Relaxed structures: MgScAu2Si2

One point defect at a time was put into MgScAu2Si2: Si vacancy; Au-on-Sc antisite. The perfect cell has 24 atoms. Its lattice was held, and the atoms relaxed.

MgScAu2Si2 (started in P-6m2), relaxed in N12 (VASP):
{"group": "Amm2", "cell": {"a": 6.619, "b": 4.195, "c": 7.266}, "sites": [["Au", "4c", 0.2769, 0, 0.3333], ["Mg", "2b", 0.5, 0, 0.9993], ["Sc", "2a", 0, 0, 0.0005], ["Si", "4c", 0.2, 0, 0.6668]]}

A neutral Si vacancy in MgScAu2Si2 (P-6m2), 24-atom cell, relaxed in r2SCAN (our DFT code):
23
Lattice="-4.1892 0 -6.9012 4.1892 0 -6.9012 4.1892 -7.2559 0" pbc="T T T"
Mg 4.239 -7.232 -10.391
Mg 2.095 -3.604 -10.222
Au -2.095 -1.223 -8.901
Au -0.022 -4.839 -8.823
Au 4.212 -4.839 -8.823
Au 2.095 -1.196 -8.792
Si 2.095 -6.059 -8.491
Si 6.284 -6.075 -8.183
Si 0.014 -2.399 -8.231
Si 4.175 -2.399 -8.231
Sc 0.158 -7.183 -6.837
Sc 4.032 -7.183 -6.837
Sc 2.095 -3.809 -6.834
Si 6.284 -6.089 -5.611
Si 0.029 -2.399 -5.595
Si 4.16 -2.399 -5.595
Au 2.095 -1.219 -5.009
Au -0.106 -4.778 -4.928
Au 4.295 -4.778 -4.928
Au -2.095 -1.316 -4.911
Mg 4.139 -7.232 -3.49
Mg 2.095 -3.683 -3.496
Sc 2.095 -3.604 -0.036

A neutral Si vacancy in MgScAu2Si2 (P-6m2), 24-atom cell, relaxed in PBEsol (our DFT code):
23
Lattice="-4.1799 0 -6.8051 4.1799 0 -6.8051 4.1799 -7.2398 0" pbc="T T T"
Mg 4.233 -7.219 -10.244
Mg 2.09 -3.592 -10.099
Au -2.09 -1.22 -8.77
Au -0.023 -4.827 -8.691
Au 4.203 -4.827 -8.691
Au 2.09 -1.196 -8.639
Si 2.09 -6.045 -8.378
Si 6.27 -6.057 -8.078
Si 0.009 -2.395 -8.127
Si 4.171 -2.395 -8.127
Sc 0.155 -7.168 -6.743
Sc 4.025 -7.168 -6.743
Sc 2.09 -3.796 -6.743
Si 6.27 -6.073 -5.513
Si 0.025 -2.396 -5.503
Si 4.155 -2.396 -5.503
Au 2.09 -1.216 -4.958
Au -0.094 -4.775 -4.871
Au 4.274 -4.775 -4.871
Au -2.09 -1.297 -4.856
Mg 4.127 -7.219 -3.439
Mg 2.09 -3.673 -3.446
Sc 2.09 -3.598 -0.03

A neutral Si vacancy in MgScAu2Si2 (P-6m2), 24-atom cell, relaxed in N12 (VASP):
23
Lattice="-4.1949 0 -6.6189 4.1949 0 -6.6189 4.1949 -7.2658 0" pbc="T T T"
Mg 2.097 -3.61 -9.851
Mg 0.017 0 -9.94
Au -2.097 -1.224 -8.505
Au -0.027 -4.844 -8.427
Au 4.221 -4.844 -8.427
Au 2.097 -1.2 -8.355
Si 2.097 -6.059 -8.155
Si 6.292 -6.07 -7.858
Si 0.002 -2.409 -7.917
Si 4.193 -2.409 -7.917
Sc 0.133 -7.213 -6.579
Sc 4.062 -7.213 -6.579
Sc 2.097 -3.768 -6.586
Sc -2.097 -3.601 -6.634
Si 6.292 -6.085 -5.355
Si 0.014 -2.41 -5.33
Si 4.181 -2.41 -5.33
Au 2.097 -1.22 -4.879
Au -0.057 -4.817 -4.769
Au 4.252 -4.817 -4.769
Au -2.097 -1.257 -4.728
Mg 2.097 -3.654 -3.335
Mg -0.017 0 -3.321

A neutral Au-on-Sc antisite in MgScAu2Si2 (P-6m2), 24-atom cell, relaxed in r2SCAN (our DFT code):
{"group": "Fmm2", "cell": {"a": 8.378, "b": 13.802, "c": 14.512}, "sites": [["Au", "4a", 0, 0, 0.9208], ["Au", "8c", 0, 0.1358, 0.1718], ["Au", "8c", 0, 0.1394, 0.6666], ["Au", "16e", 0.2436, 0.1425, 0.4222], ["Mg", "8b", 0.25, 0.25, 0.2434], ["Mg", "8c", 0, 0.2454, 0.0108], ["Sc", "4a", 0, 0, 0.506], ["Sc", "8d", 0.2324, 0, 0.758], ["Si", "8c", 0, 0.0903, 0.336], ["Si", "8c", 0, 0.1499, 0.833], ["Si", "16e", 0.2436, 0.092, 0.0863]]}

A neutral Au-on-Sc antisite in MgScAu2Si2 (P-6m2), 24-atom cell, relaxed in PBEsol (our DFT code):
{"group": "Fmm2", "cell": {"a": 8.36, "b": 13.61, "c": 14.48}, "sites": [["Au", "4a", 0, 0, 0.9353], ["Au", "8c", 0, 0.1364, 0.1718], ["Au", "8c", 0, 0.1391, 0.6656], ["Au", "16e", 0.2437, 0.1423, 0.421], ["Mg", "8b", 0.25, 0.25, 0.2445], ["Mg", "8c", 0, 0.246, 0.0093], ["Sc", "4a", 0, 0, 0.5045], ["Sc", "8d", 0.2322, 0, 0.7582], ["Si", "8c", 0, 0.092, 0.3356], ["Si", "8c", 0, 0.1443, 0.8325], ["Si", "16e", 0.2428, 0.0922, 0.0853]]}
